Relaxed structures: In0.6875Al0.3125As0.4375P0.5625/In0.5625Ga0.4375As on InP(110)

Each layer is strained to the substrate's lattice, and an alloy is one quasirandom cell.

A superlattice of the two layers (Al10As46Ga14In40P18), relaxed in r2SCAN:
128
Lattice="8.3226 0 0 0 11.77 0 0 0 33.0757" pbc="T T T"
As 6.237 4.513 0.93
As 2.081 4.588 0.919
Al 8.281 5.939 1.02
P 6.223 10.122 1.049
As 2.08 10.292 1.045
In 4.241 11.731 0.992
In 8.228 11.745 1.029
Al 4.197 5.921 1.054
P 4.176 1.462 3.013
In 2.089 2.915 2.959
P 8.198 7.326 2.955
Al 6.226 8.715 2.999
P 8.296 1.484 3.068
In 6.219 2.962 3.072
P 4.288 7.247 3.079
In 2.096 8.664 3.082
P 6.231 10.125 4.939
As 2.189 4.522 5.013
In 8.241 5.843 5.035
In 4.191 11.686 5.019
Al 4.241 5.891 5.095
P 2.085 10.238 5.086
In 8.285 11.675 5.056
P 6.122 4.417 5.173
As 4.278 1.521 7.112
As 8.191 1.552 7.117
In 2.089 2.996 7.134
Al 6.214 3.036 7.108
P 4.183 7.176 7.134
In 2.149 8.725 7.115
In 6.186 8.768 7.119
As 8.314 7.271 7.209
As 6.233 4.491 9.124
As 2.082 4.613 9.211
Al 4.198 5.929 9.201
Al 8.281 5.904 9.224
As 2.088 10.275 9.201
In 4.24 11.741 9.215
In 8.228 11.736 9.218
P 6.218 10.149 9.273
P 8.192 7.336 11.118
P 4.172 1.466 11.237
In 2.092 2.914 11.211
P 4.292 7.245 11.245
Al 6.22 8.713 11.181
P 8.301 1.482 11.254
In 6.217 2.963 11.289
In 2.098 8.662 11.258
P 6.229 10.122 13.109
As 2.185 4.543 13.243
In 8.24 5.857 13.2
In 4.19 11.663 13.217
In 8.286 11.661 13.24
Al 4.241 5.895 13.28
P 2.088 10.223 13.276
P 6.125 4.426 13.397
As 4.271 1.505 15.295
As 8.198 1.573 15.276
In 2.103 2.97 15.321
Al 6.196 3.012 15.323
P 4.182 7.156 15.338
As 8.321 7.321 15.339
In 2.171 8.746 15.339
In 6.169 8.755 15.272
In 8.276 0.07 17.418
Ga 4.199 5.851 17.387
As 6.223 10.245 17.423
As 2.092 10.332 17.414
In 4.197 0.075 17.473
As 6.128 4.306 17.452
As 2.19 4.458 17.473
In 8.282 5.823 17.467
As 8.223 1.608 19.54
As 4.174 7.156 19.525
In 2.156 8.834 19.547
In 2.137 2.987 19.633
Ga 6.185 2.978 19.57
As 0.008 7.368 19.566
In 6.185 8.822 19.612
As 4.267 1.465 19.683
As 6.158 4.357 21.632
As 2.193 10.438 21.625
Ga 4.203 0.073 21.705
In 8.292 0.081 21.67
Ga 4.208 5.853 21.655
In 8.292 5.872 21.681
As 2.179 4.478 21.779
As 6.139 10.326 21.779
As 4.166 1.582 23.653
As 0.007 1.72 23.719
Ga 2.139 3.014 23.728
Ga 6.197 2.999 23.703
As 4.273 7.269 23.715
As 8.22 7.469 23.728
In 2.14 8.828 23.691
Ga 6.19 8.825 23.733
As 2.188 4.443 25.722
As 6.227 10.223 25.74
In 4.196 0.067 25.788
In 8.276 0.08 25.767
As 6.141 4.334 25.803
Ga 4.203 5.849 25.775
In 8.29 5.868 25.798
As 2.082 10.347 25.8
As 8.215 1.607 27.891
In 2.134 2.985 27.912
Ga 6.188 2.978 27.894
As 4.17 7.157 27.9
As 0.013 7.361 27.944
In 2.153 8.836 27.915
As 4.273 1.46 27.998
In 6.191 8.828 27.967
As 6.155 4.353 29.945
Ga 4.209 0.092 30.044
In 8.291 0.094 30.022
Ga 4.205 5.847 30.014
As 2.191 10.456 29.973
As 2.178 4.453 30.081
In 8.29 5.86 30.057
As 6.146 10.328 30.151
As 4.176 1.594 32.006
Ga 6.215 3.023 32.018
In 2.117 8.805 32.001
As 8.318 1.695 32.096
Ga 2.119 3.033 32.069
As 4.269 7.29 32.05
As 8.214 7.418 32.142
Ga 6.2 8.834 32.126
